Relaxed structures from a DFT study of an adatom of Ge on free-standing monolayer 2H-MoS2

They can include metastable forms and reference structures, such as a clean host or a free molecule. Learned potentials proposed many of the starting structures, and made any amorphous part.

A slab (GeMo36S72), relaxed in HSE06:
109
Lattice="18.902 0 0 -9.451 16.3696 0 0 0 19" pbc="T T F"
S 0.002 1.823 7.024
S 3.156 1.822 7.026
S 6.306 1.821 7.036
S 9.455 1.819 7.047
S 15.749 1.821 7.036
S 7.878 4.548 7.045
S 11.026 4.544 7.05
S 14.171 4.538 7.047
S -1.578 4.55 7.03
S 1.578 4.551 7.029
S 4.731 4.55 7.035
S -3.156 7.273 7.036
S 0 7.276 7.031
S 3.156 7.279 7.036
S 6.303 7.278 7.047
S 9.449 7.276 7.05
S 12.596 7.272 7.045
S -4.73 10 7.036
S -1.578 10.002 7.03
S 1.577 10.002 7.032
S 4.736 10.009 7.049
S 11.016 10.004 7.047
S -6.299 12.728 7.031
S -3.15 12.731 7.031
S -0.001 12.734 7.032
S 3.147 12.73 7.025
S 9.452 12.728 7.037
S -7.871 15.46 7.025
S -4.721 15.461 7.029
S -1.57 15.463 7.037
S 1.585 15.467 7.049
S 7.89 15.468 6.997
S 12.597 1.809 7.058
S 7.865 10.004 7.058
S 6.299 12.731 7.068
S 4.723 15.459 7.069
Mo 0 0 8.571
Mo 3.154 0.003 8.573
Mo 6.302 0 8.581
Mo 12.59 -0.001 8.612
Mo -1.571 2.732 8.576
Mo 1.579 2.73 8.573
Mo 4.727 2.729 8.58
Mo 7.876 2.728 8.59
Mo 11.025 2.728 8.601
Mo 14.172 2.719 8.596
Mo -3.15 5.455 8.585
Mo 0 5.457 8.577
Mo 3.151 5.457 8.58
Mo 6.301 5.456 8.59
Mo 9.45 5.456 8.596
Mo 12.601 5.455 8.595
Mo -1.577 8.184 8.579
Mo 1.575 8.184 8.58
Mo 4.724 8.185 8.594
Mo 7.875 8.183 8.601
Mo 11.025 8.185 8.595
Mo 14.175 8.184 8.586
Mo -6.302 10.914 8.585
Mo -3.152 10.912 8.579
Mo -0.003 10.911 8.577
Mo 3.145 10.916 8.585
Mo 6.295 10.903 8.613
Mo 9.441 10.913 8.597
Mo -7.87 13.644 8.577
Mo -4.725 13.641 8.578
Mo -1.577 13.641 8.58
Mo 1.574 13.635 8.585
Mo 4.694 13.623 8.601
Mo 7.887 13.693 8.569
Mo -0.001 16.368 8.594
Mo 6.351 16.353 8.567
S 0.005 1.82 10.121
S 3.15 1.819 10.123
S 6.296 1.817 10.131
S 9.445 1.817 10.143
S 15.771 1.806 10.121
S -1.571 4.546 10.128
S 1.575 4.545 10.124
S 4.722 4.544 10.131
S 7.873 4.545 10.14
S 11.025 4.55 10.145
S 14.182 4.543 10.138
S -3.148 7.275 10.131
S -0.001 7.274 10.126
S 3.144 7.272 10.132
S 6.296 7.271 10.143
S 9.453 7.273 10.145
S 12.604 7.277 10.141
S -4.724 10.005 10.131
S -1.577 10.002 10.126
S 1.567 10.001 10.129
S 4.711 9.999 10.146
S 11.026 10.009 10.139
S -6.299 12.736 10.128
S -3.152 12.731 10.126
S -0.006 12.726 10.13
S 3.129 12.72 10.14
S 9.45 12.755 10.122
S 1.563 15.45 10.147
S -7.872 15.465 10.121
S -4.727 15.461 10.124
S -1.581 15.456 10.132
S 12.596 1.825 10.153
S 7.879 9.995 10.154
S 6.309 12.771 10.189
S 4.763 15.448 10.189
S 7.88 15.462 10.15
Ge 5.497 14.093 12.003

A slab (GeMo36S72), relaxed in HSE06:
109
Lattice="18.902 0 0 -9.451 16.3696 0 0 0 19" pbc="T T F"
S 0.003 1.827 6.804
S 3.151 1.819 6.811
S 6.301 1.819 6.811
S 9.451 1.818 6.811
S 12.602 1.819 6.811
S 15.75 1.827 6.804
S -1.575 4.547 6.814
S 1.576 4.55 6.812
S 4.726 4.548 6.811
S 7.876 4.547 6.811
S 11.027 4.547 6.811
S 14.176 4.55 6.812
S -3.15 7.276 6.814
S 0 7.276 6.814
S 3.15 7.276 6.813
S 6.3 7.275 6.811
S 9.452 7.275 6.811
S 12.602 7.276 6.813
S -4.724 10.004 6.814
S -1.575 10.004 6.815
S 1.574 10.004 6.814
S 4.723 10.002 6.812
S 7.876 10.003 6.811
S 11.028 10.002 6.812
S -6.3 12.732 6.814
S -3.15 12.731 6.814
S 0 12.731 6.814
S 3.15 12.732 6.814
S 6.294 12.725 6.803
S 9.458 12.725 6.803
S -7.867 15.458 6.804
S -4.723 15.459 6.812
S -1.575 15.459 6.813
S 1.573 15.459 6.812
S 4.717 15.458 6.804
S 7.876 15.46 6.822
Mo 0.022 0.011 8.348
Mo 15.73 0.011 8.348
Mo 7.876 13.616 8.347
Mo 3.152 -0.001 8.358
Mo 6.302 0 8.36
Mo 9.451 0 8.36
Mo -1.574 2.724 8.358
Mo 1.575 2.731 8.358
Mo 4.727 2.729 8.358
Mo 7.876 2.728 8.359
Mo 11.026 2.728 8.358
Mo 14.177 2.731 8.358
Mo -3.151 5.457 8.361
Mo 0.001 5.457 8.361
Mo 3.151 5.457 8.36
Mo 6.301 5.457 8.358
Mo 9.451 5.456 8.358
Mo 12.601 5.457 8.36
Mo -4.725 8.185 8.361
Mo -1.575 8.185 8.362
Mo 1.575 8.185 8.361
Mo 4.726 8.184 8.359
Mo 7.876 8.184 8.358
Mo 11.026 8.184 8.359
Mo -6.301 10.912 8.361
Mo -3.15 10.913 8.362
Mo 0 10.913 8.362
Mo 3.15 10.913 8.361
Mo 6.298 10.912 8.358
Mo 9.454 10.912 8.358
Mo -7.878 13.644 8.358
Mo -4.724 13.642 8.361
Mo -1.575 13.641 8.361
Mo 1.574 13.642 8.361
Mo 4.728 13.644 8.358
Mo 3.149 16.368 8.358
S 0.004 1.817 9.908
S 3.152 1.82 9.906
S 6.301 1.82 9.907
S 9.451 1.819 9.907
S 12.601 1.82 9.906
S 15.749 1.817 9.907
S -1.575 4.544 9.907
S 1.576 4.548 9.908
S 4.727 4.547 9.906
S 7.876 4.547 9.906
S 11.026 4.547 9.906
S 14.176 4.548 9.908
S -3.15 7.275 9.909
S 0 7.275 9.909
S 3.151 7.275 9.908
S 6.301 7.275 9.906
S 9.451 7.275 9.906
S 12.601 7.275 9.908
S -4.726 10.004 9.909
S -1.575 10.004 9.91
S 1.576 10.004 9.909
S 4.725 10.003 9.907
S 7.876 10.002 9.905
S 11.026 10.002 9.907
S -6.303 12.733 9.906
S -3.15 12.732 9.909
S 0 12.732 9.91
S 3.153 12.734 9.907
S 6.303 12.73 9.907
S 9.449 12.73 9.907
S -7.875 15.463 9.908
S -4.724 15.461 9.907
S -1.575 15.461 9.908
S 1.574 15.461 9.908
S 4.725 15.463 9.908
S 7.876 15.461 9.907
Ge 7.864 15.45 12.197

A slab (GeMo36S72, charge -1, net moment 1 μB), relaxed in r2SCAN+rVV10:
109
Lattice="19.0338 0 0 -9.5169 16.4837 0 0 0 19" pbc="T T F"
S 0.005 1.841 6.806
S 3.176 1.833 6.814
S 6.347 1.833 6.814
S 9.519 1.832 6.814
S 12.692 1.833 6.814
S 15.86 1.842 6.806
S -1.583 4.58 6.816
S 1.588 4.583 6.815
S 4.761 4.579 6.814
S 7.934 4.58 6.814
S 11.105 4.581 6.814
S 14.277 4.582 6.815
S -3.17 7.328 6.817
S 0.002 7.326 6.817
S 3.175 7.328 6.816
S 6.346 7.327 6.814
S 9.52 7.326 6.814
S 12.693 7.328 6.815
S -4.756 10.074 6.817
S -1.583 10.075 6.818
S 1.587 10.075 6.817
S 4.759 10.072 6.815
S 7.934 10.074 6.814
S 11.107 10.073 6.815
S -6.341 12.822 6.816
S -3.171 12.822 6.817
S 0.002 12.82 6.817
S 3.175 12.822 6.816
S 6.34 12.816 6.806
S 9.525 12.814 6.805
S -7.92 15.567 6.805
S -4.754 15.567 6.815
S -1.583 15.568 6.816
S 1.585 15.569 6.815
S 4.752 15.566 6.806
S 7.935 15.57 6.827
Mo 0.026 0.015 8.356
Mo 3.176 0 8.367
Mo 6.348 0.002 8.368
Mo 9.518 0.002 8.368
Mo 12.691 0 8.366
Mo 15.841 0.015 8.356
Mo -1.584 2.744 8.366
Mo 1.588 2.75 8.367
Mo 4.762 2.749 8.367
Mo 7.933 2.748 8.367
Mo 11.105 2.749 8.367
Mo 14.278 2.75 8.366
Mo -3.17 5.496 8.369
Mo 0.002 5.495 8.37
Mo 3.176 5.496 8.368
Mo 6.347 5.495 8.367
Mo 9.519 5.496 8.367
Mo 12.691 5.497 8.368
Mo -4.756 8.243 8.37
Mo -1.584 8.242 8.371
Mo 1.588 8.243 8.37
Mo 4.761 8.242 8.368
Mo 7.933 8.242 8.367
Mo 11.106 8.242 8.368
Mo -6.342 10.99 8.369
Mo -3.17 10.99 8.371
Mo 0.002 10.99 8.371
Mo 3.174 10.99 8.369
Mo 6.345 10.99 8.366
Mo 9.521 10.99 8.366
Mo -7.932 13.739 8.366
Mo -4.756 13.738 8.369
Mo -1.584 13.737 8.37
Mo 1.588 13.737 8.369
Mo 4.764 13.74 8.366
Mo 7.934 13.711 8.356
S 0.005 1.832 9.922
S 3.177 1.833 9.921
S 6.346 1.834 9.921
S 9.519 1.833 9.921
S 12.691 1.833 9.92
S 15.86 1.832 9.921
S -1.583 4.576 9.921
S 1.589 4.581 9.922
S 4.761 4.579 9.921
S 7.934 4.58 9.921
S 11.104 4.58 9.921
S 14.276 4.579 9.922
S -3.171 7.327 9.924
S 0.002 7.325 9.924
S 3.176 7.327 9.922
S 6.347 7.327 9.921
S 9.519 7.326 9.921
S 12.692 7.327 9.923
S -4.757 10.074 9.924
S -1.583 10.075 9.924
S 1.589 10.075 9.924
S 4.761 10.073 9.922
S 7.934 10.073 9.92
S 11.104 10.074 9.922
S -6.345 12.824 9.922
S -3.171 12.823 9.924
S 0.002 12.821 9.924
S 3.179 12.824 9.921
S 6.348 12.82 9.921
S 9.517 12.818 9.922
S -7.928 15.572 9.922
S -4.756 15.569 9.922
S -1.583 15.57 9.922
S 1.587 15.57 9.922
S 4.76 15.571 9.921
S 7.934 15.569 9.91
Ge 7.942 15.569 12.195

A slab (GeMo36S72, charge -1, net moment 3 μB), relaxed in r2SCAN+rVV10:
109
Lattice="19.0338 0 0 -9.5169 16.4837 0 0 0 19" pbc="T T F"
S 0.001 1.831 6.816
S 3.174 1.829 6.816
S 6.346 1.831 6.815
S 9.516 1.831 6.815
S 12.688 1.838 6.807
S 15.866 1.84 6.808
S -1.584 4.58 6.816
S 1.588 4.579 6.816
S 4.759 4.578 6.815
S 7.932 4.577 6.815
S 11.104 4.581 6.816
S 14.275 4.578 6.818
S -3.171 7.326 6.818
S -0.001 7.326 6.817
S 3.173 7.324 6.815
S 6.347 7.325 6.815
S 9.518 7.325 6.817
S 12.691 7.325 6.818
S -4.758 10.072 6.819
S -1.586 10.071 6.818
S 1.585 10.071 6.816
S 4.758 10.072 6.815
S 7.934 10.07 6.816
S 11.105 10.073 6.818
S -6.343 12.818 6.818
S -3.171 12.819 6.818
S 0 12.82 6.818
S 3.167 12.812 6.808
S 6.352 12.813 6.808
S 9.518 12.819 6.818
S -7.927 15.567 6.816
S -4.758 15.566 6.817
S -1.588 15.565 6.816
S 1.579 15.565 6.807
S 4.758 15.567 6.829
S 7.941 15.564 6.808
Mo 3.174 -0.001 8.37
Mo 6.345 -0.001 8.37
Mo 12.666 0.013 8.358
Mo 15.886 0.013 8.358
Mo -1.585 2.75 8.368
Mo 1.588 2.747 8.369
Mo 4.76 2.746 8.369
Mo 7.931 2.746 8.368
Mo 11.104 2.749 8.368
Mo 14.276 2.743 8.368
Mo -3.171 5.494 8.371
Mo 0.002 5.494 8.37
Mo 3.174 5.493 8.369
Mo 6.346 5.493 8.369
Mo 9.517 5.493 8.37
Mo 12.69 5.494 8.371
Mo -4.758 8.241 8.372
Mo -1.585 8.241 8.372
Mo 1.587 8.24 8.37
Mo 4.76 8.24 8.368
Mo 7.932 8.24 8.37
Mo 11.105 8.241 8.372
Mo -6.344 10.988 8.372
Mo -3.171 10.988 8.372
Mo 0.001 10.987 8.371
Mo 3.17 10.986 8.368
Mo 6.347 10.987 8.368
Mo 9.518 10.988 8.371
Mo -7.929 13.735 8.371
Mo -4.757 13.735 8.372
Mo -1.586 13.736 8.371
Mo 1.591 13.737 8.368
Mo 4.759 13.707 8.358
Mo 7.929 13.736 8.368
Mo -9.514 16.481 8.369
Mo -0.002 16.481 8.368
S 0.001 1.832 9.922
S 3.174 1.83 9.923
S 6.346 1.832 9.923
S 9.516 1.831 9.921
S 12.687 1.83 9.924
S 15.866 1.832 9.924
S -1.584 4.578 9.924
S 1.589 4.578 9.923
S 4.759 4.578 9.922
S 7.931 4.576 9.923
S 11.104 4.579 9.924
S 14.275 4.575 9.923
S -3.171 7.325 9.925
S 0.001 7.325 9.924
S 3.174 7.324 9.922
S 6.346 7.325 9.923
S 9.516 7.324 9.924
S 12.69 7.324 9.926
S -4.758 10.072 9.926
S -1.584 10.072 9.925
S 1.587 10.071 9.924
S 4.758 10.071 9.921
S 7.932 10.07 9.923
S 11.104 10.073 9.925
S -6.344 12.819 9.925
S -3.17 12.82 9.926
S 0.003 12.821 9.923
S 3.175 12.815 9.924
S 6.345 12.817 9.923
S 9.515 12.821 9.923
S -7.928 15.568 9.924
S -4.758 15.568 9.924
S -1.586 15.566 9.924
S 1.586 15.57 9.924
S 4.758 15.567 9.911
S 7.934 15.568 9.923
Ge 4.753 15.565 12.193

A slab (GeMo36S72, charge -1, net moment 1 μB), relaxed in r2SCAN+rVV10:
109
Lattice="19.0338 0 0 -9.5169 16.4837 0 0 0 19" pbc="T T F"
S 0.004 1.837 7.016
S 3.179 1.835 7.018
S 6.352 1.835 7.025
S 9.523 1.834 7.033
S 12.687 1.826 7.037
S 15.864 1.839 7.021
S -1.589 4.583 7.024
S 1.589 4.583 7.021
S 4.765 4.583 7.025
S 7.936 4.582 7.031
S 11.106 4.579 7.037
S 14.273 4.573 7.037
S -3.177 7.324 7.029
S -0.003 7.327 7.024
S 3.175 7.329 7.025
S 6.35 7.33 7.034
S 9.519 7.328 7.037
S 12.687 7.324 7.036
S -4.762 10.07 7.029
S -1.593 10.069 7.023
S 1.583 10.071 7.022
S 4.762 10.075 7.025
S 7.925 10.073 7.037
S 11.097 10.074 7.036
S -6.342 12.815 7.023
S -3.173 12.817 7.024
S -0.003 12.818 7.021
S 3.158 12.812 6.999
S 6.355 12.824 7.044
S 9.525 12.818 7.02
S -7.924 15.568 7.015
S -4.753 15.567 7.02
S -1.582 15.568 7.024
S 1.59 15.569 7.024
S 4.768 15.575 7.043
S 7.95 15.579 6.982
Mo 0 -0.001 8.568
Mo 3.178 0.004 8.571
Mo 6.347 0 8.577
Mo 1.593 2.75 8.572
Mo 4.762 2.749 8.577
Mo 7.934 2.75 8.585
Mo 11.107 2.749 8.592
Mo 14.275 2.738 8.59
Mo -1.581 2.75 8.575
Mo -3.173 5.495 8.585
Mo 0.001 5.496 8.578
Mo 3.174 5.496 8.578
Mo 6.349 5.495 8.585
Mo 9.517 5.494 8.592
Mo 12.691 5.495 8.592
Mo -4.759 8.241 8.588
Mo -1.589 8.241 8.581
Mo 1.584 8.242 8.578
Mo 4.758 8.245 8.585
Mo 7.934 8.244 8.592
Mo 11.105 8.243 8.592
Mo -6.345 10.987 8.585
Mo -3.174 10.987 8.581
Mo -0.008 10.984 8.575
Mo 3.171 10.99 8.574
Mo 6.334 10.975 8.585
Mo 9.509 10.993 8.59
Mo -7.925 13.738 8.574
Mo -4.757 13.736 8.578
Mo -1.587 13.734 8.577
Mo 1.586 13.734 8.574
Mo 4.726 13.718 8.568
Mo 7.955 13.795 8.561
Mo 0.003 16.481 8.584
Mo 3.157 16.48 8.584
Mo 6.407 16.474 8.562
S 0.007 1.833 10.128
S 3.174 1.832 10.128
S 6.345 1.831 10.135
S 9.517 1.83 10.141
S 12.69 1.824 10.148
S 15.879 1.819 10.128
S -1.583 4.577 10.135
S 1.588 4.578 10.131
S 4.759 4.578 10.136
S 7.93 4.578 10.144
S 11.105 4.579 10.148
S 14.28 4.573 10.143
S -3.171 7.326 10.141
S 0 7.326 10.134
S 3.169 7.326 10.135
S 6.344 7.327 10.141
S 9.519 7.327 10.148
S 12.692 7.327 10.148
S -4.757 10.074 10.141
S -1.589 10.072 10.136
S 1.584 10.073 10.131
S 4.75 10.072 10.145
S 7.926 10.077 10.148
S 11.1 10.08 10.143
S -6.344 12.824 10.135
S -3.172 12.82 10.134
S -0.001 12.818 10.131
S 3.16 12.813 10.129
S 9.515 12.841 10.127
S -7.926 15.572 10.127
S -4.758 15.57 10.13
S -1.587 15.564 10.134
S 1.582 15.561 10.144
S 6.343 12.889 10.207
S 4.818 15.531 10.208
S 7.937 15.57 10.157
Ge 5.59 14.207 12.018

A slab (GeMo36S72, charge -1, net moment 3 μB), relaxed in r2SCAN+rVV10:
109
Lattice="19.0338 0 0 -9.5169 16.4837 0 0 0 19" pbc="T T F"
S 0.003 1.84 6.807
S 3.172 1.832 6.815
S 6.345 1.83 6.815
S 9.518 1.831 6.814
S 12.688 1.831 6.815
S 15.859 1.839 6.807
S -1.587 4.579 6.818
S 1.587 4.58 6.815
S 4.759 4.579 6.815
S 7.93 4.579 6.814
S 11.103 4.578 6.814
S 14.276 4.582 6.815
S -3.172 7.325 6.817
S 0 7.326 6.818
S 3.171 7.326 6.816
S 6.344 7.324 6.815
S 9.518 7.326 6.815
S 12.69 7.326 6.816
S -4.757 10.073 6.818
S -1.587 10.073 6.818
S 1.586 10.072 6.818
S 4.757 10.071 6.815
S 7.93 10.072 6.815
S 11.105 10.07 6.816
S -6.345 12.82 6.817
S -3.172 12.819 6.818
S 0.001 12.82 6.817
S 3.171 12.82 6.818
S 6.338 12.813 6.807
S 9.524 12.814 6.807
S -7.922 15.565 6.807
S -4.755 15.567 6.816
S -1.587 15.567 6.816
S 1.584 15.565 6.815
S 4.75 15.566 6.807
S 7.93 15.568 6.829
Mo 0.024 0.014 8.358
Mo 6.346 0 8.369
Mo 9.517 0 8.369
Mo 15.837 0.013 8.358
Mo 4.76 2.747 8.368
Mo 7.931 2.747 8.368
Mo 11.103 2.747 8.368
Mo 14.275 2.75 8.367
Mo 17.448 2.743 8.368
Mo 1.586 2.75 8.368
Mo -3.173 5.494 8.37
Mo 0.001 5.494 8.37
Mo 3.173 5.495 8.369
Mo 6.345 5.494 8.368
Mo 9.517 5.494 8.368
Mo 12.689 5.494 8.369
Mo -4.758 8.241 8.371
Mo -1.586 8.241 8.372
Mo 1.586 8.241 8.371
Mo 4.758 8.24 8.369
Mo 7.931 8.24 8.368
Mo 11.103 8.24 8.369
Mo -6.344 10.988 8.37
Mo -3.172 10.989 8.371
Mo 0 10.989 8.372
Mo 3.173 10.988 8.37
Mo 6.341 10.987 8.368
Mo 9.519 10.987 8.368
Mo -7.933 13.737 8.368
Mo -4.758 13.736 8.37
Mo -1.585 13.736 8.371
Mo 1.586 13.736 8.37
Mo 4.762 13.738 8.368
Mo 7.93 13.708 8.358
Mo -6.342 16.482 8.368
Mo 3.17 16.481 8.367
S 0.004 1.832 9.923
S 3.173 1.832 9.921
S 6.345 1.831 9.922
S 9.518 1.832 9.922
S 12.687 1.832 9.921
S 15.858 1.83 9.923
S -1.587 4.576 9.923
S 1.588 4.579 9.923
S 4.76 4.579 9.922
S 7.93 4.579 9.921
S 11.103 4.577 9.922
S 14.275 4.579 9.923
S -3.172 7.324 9.925
S 0.001 7.326 9.925
S 3.172 7.326 9.923
S 6.345 7.324 9.922
S 9.517 7.325 9.922
S 12.688 7.325 9.923
S -4.758 10.073 9.925
S -1.587 10.073 9.925
S 1.587 10.072 9.925
S 4.759 10.071 9.923
S 7.93 10.072 9.921
S 11.103 10.07 9.923
S -6.347 12.822 9.922
S -3.172 12.82 9.925
S 0.001 12.821 9.925
S 3.174 12.822 9.922
S 6.346 12.816 9.923
S 9.517 12.818 9.923
S -7.929 15.569 9.923
S -4.756 15.569 9.923
S -1.587 15.569 9.923
S 1.585 15.567 9.923
S 4.757 15.571 9.923
S 7.93 15.568 9.91
Ge 7.931 15.567 12.193

A slab (GeMo36S72, charge -1, net moment 1 μB), relaxed in HSE06:
109
Lattice="18.902 0 0 -9.451 16.3696 0 0 0 19" pbc="T T F"
S 0.004 1.825 7.017
S 3.156 1.823 7.02
S 6.307 1.822 7.027
S 9.456 1.821 7.034
S 12.598 1.814 7.037
S 15.753 1.828 7.021
S 11.028 4.548 7.039
S 14.173 4.542 7.038
S -1.579 4.552 7.025
S 1.577 4.552 7.023
S 4.731 4.551 7.028
S 7.881 4.55 7.034
S -3.156 7.274 7.031
S -0.005 7.276 7.026
S 3.152 7.278 7.027
S 6.305 7.279 7.036
S 9.452 7.277 7.039
S 12.598 7.274 7.038
S -4.73 9.999 7.031
S -1.583 9.999 7.025
S 1.57 9.999 7.023
S 4.729 10.005 7.027
S 7.869 10.004 7.039
S 11.02 10.003 7.038
S -6.298 12.726 7.025
S -3.153 12.728 7.025
S -0.007 12.729 7.022
S 3.128 12.719 6.997
S 6.311 12.736 7.038
S 9.46 12.728 7.02
S -7.868 15.46 7.017
S -4.721 15.459 7.023
S -1.572 15.46 7.026
S 1.577 15.461 7.025
S 4.735 15.467 7.039
S 7.897 15.472 6.983
Mo 0.001 0 8.56
Mo 3.156 0.003 8.566
Mo 6.303 0 8.572
Mo 12.584 -0.001 8.574
Mo -1.571 2.733 8.568
Mo 1.581 2.731 8.566
Mo 4.728 2.73 8.571
Mo 7.878 2.73 8.579
Mo 11.029 2.729 8.585
Mo 14.176 2.72 8.583
Mo -3.152 5.457 8.579
Mo -0.001 5.457 8.572
Mo 3.151 5.458 8.572
Mo 6.303 5.457 8.58
Mo 9.452 5.457 8.586
Mo 12.602 5.457 8.586
Mo -1.579 8.183 8.575
Mo 1.571 8.183 8.572
Mo 4.724 8.187 8.578
Mo 7.878 8.187 8.586
Mo 11.027 8.185 8.586
Mo 14.175 8.184 8.582
Mo -6.301 10.912 8.579
Mo -3.154 10.91 8.575
Mo -0.009 10.908 8.569
Mo 3.146 10.91 8.566
Mo 6.29 10.901 8.579
Mo 9.443 10.916 8.583
Mo -7.87 13.642 8.567
Mo -4.725 13.64 8.572
Mo -1.579 13.638 8.571
Mo 1.569 13.638 8.566
Mo 4.687 13.619 8.555
Mo 7.901 13.701 8.551
Mo 0.001 16.366 8.576
Mo 6.365 16.359 8.552
S 0.005 1.819 10.112
S 3.151 1.819 10.115
S 6.3 1.818 10.121
S 9.451 1.816 10.126
S 12.602 1.811 10.132
S 15.768 1.805 10.111
S -1.573 4.545 10.121
S 1.576 4.546 10.117
S 4.725 4.547 10.122
S 7.875 4.546 10.129
S 11.028 4.547 10.134
S 14.18 4.541 10.128
S -3.15 7.275 10.127
S -0.001 7.275 10.12
S 3.146 7.276 10.121
S 6.298 7.276 10.127
S 9.452 7.276 10.134
S 12.603 7.276 10.133
S -4.726 10.004 10.127
S -1.578 10.002 10.122
S 1.571 10.003 10.116
S 4.717 10.003 10.129
S 7.87 10.008 10.133
S 11.023 10.01 10.128
S -6.301 12.735 10.121
S -3.152 12.731 10.12
S -0.003 12.729 10.116
S 3.137 12.725 10.114
S 9.448 12.753 10.111
S -7.872 15.464 10.112
S -4.726 15.461 10.116
S -1.577 15.456 10.12
S 1.57 15.454 10.127
S 7.879 15.461 10.141
S 6.293 12.802 10.183
S 4.786 15.416 10.193
Ge 5.557 14.119 12.017

A slab (GeMo36S72, charge -2), relaxed in r2SCAN+rVV10:
109
Lattice="19.0338 0 0 -9.5169 16.4837 0 0 0 19" pbc="T T F"
S 3.167 1.828 6.848
S 12.695 1.828 6.848
S 0.001 1.851 6.817
S 15.861 1.852 6.817
S 7.931 10.08 6.848
S 6.328 12.809 6.817
S 9.534 12.81 6.817
S -7.913 15.558 6.817
S 4.742 15.558 6.818
S 6.344 1.829 6.851
S 9.518 1.829 6.851
S -1.586 4.579 6.855
S 1.583 4.582 6.853
S 4.756 4.579 6.851
S 7.931 4.579 6.852
S 11.106 4.579 6.851
S 14.279 4.582 6.853
S -3.17 7.329 6.86
S -0.002 7.33 6.86
S 3.169 7.328 6.858
S 6.343 7.328 6.851
S 9.519 7.328 6.851
S 12.693 7.328 6.858
S -4.754 10.073 6.86
S -1.586 10.073 6.863
S 1.582 10.074 6.86
S 4.754 10.074 6.853
S 11.108 10.074 6.853
S -6.345 12.82 6.855
S -3.17 12.817 6.86
S -0.001 12.817 6.86
S 3.173 12.821 6.855
S -4.757 15.563 6.853
S -1.586 15.564 6.858
S 1.585 15.563 6.853
S 7.931 15.567 6.851
Mo 0.043 0.024 8.359
Mo 6.345 0 8.409
Mo 9.517 0.001 8.409
Mo 15.82 0.025 8.359
Mo 1.573 2.742 8.399
Mo 4.757 2.746 8.404
Mo 7.931 2.744 8.406
Mo 11.105 2.746 8.404
Mo 14.289 2.742 8.4
Mo 17.448 2.727 8.395
Mo -3.168 5.498 8.411
Mo -0.003 5.498 8.411
Mo 3.173 5.494 8.409
Mo 6.342 5.496 8.406
Mo 9.52 5.496 8.406
Mo 12.689 5.494 8.409
Mo -4.755 8.243 8.416
Mo -1.586 8.241 8.418
Mo 1.584 8.243 8.416
Mo 4.759 8.241 8.409
Mo 7.931 8.243 8.404
Mo 11.103 8.241 8.409
Mo -6.339 10.99 8.411
Mo -3.172 10.989 8.418
Mo 0.001 10.989 8.418
Mo 3.168 10.99 8.411
Mo 6.343 11.003 8.399
Mo 9.519 11.003 8.4
Mo -4.757 13.731 8.411
Mo -1.586 13.733 8.416
Mo 1.585 13.731 8.411
Mo 4.777 13.746 8.395
Mo 7.93 13.687 8.359
Mo 11.086 13.746 8.395
Mo -6.356 16.475 8.399
Mo 3.184 16.475 8.399
S -0.002 1.806 9.961
S 3.165 1.827 9.956
S 6.342 1.831 9.962
S 9.52 1.831 9.962
S 12.697 1.827 9.956
S 15.865 1.807 9.962
S -1.586 4.559 9.957
S 1.581 4.571 9.962
S 4.757 4.576 9.962
S 7.931 4.579 9.961
S 11.105 4.576 9.962
S 14.281 4.571 9.962
S -3.171 7.324 9.973
S 0 7.324 9.973
S 3.174 7.325 9.965
S 6.346 7.328 9.962
S 9.516 7.328 9.962
S 12.688 7.325 9.965
S -4.759 10.075 9.973
S -1.586 10.073 9.975
S 1.588 10.075 9.973
S 4.763 10.081 9.962
S 7.931 10.082 9.956
S 11.099 10.081 9.963
S -6.362 12.83 9.958
S -3.174 12.821 9.973
S 0.003 12.821 9.973
S 3.19 12.831 9.958
S 6.365 12.835 9.962
S 9.497 12.835 9.961
S -7.953 15.578 9.961
S -4.767 15.567 9.962
S -1.586 15.57 9.965
S 1.596 15.568 9.962
S 4.782 15.578 9.961
S 7.931 15.568 10.036
Ge 7.938 15.579 12.183
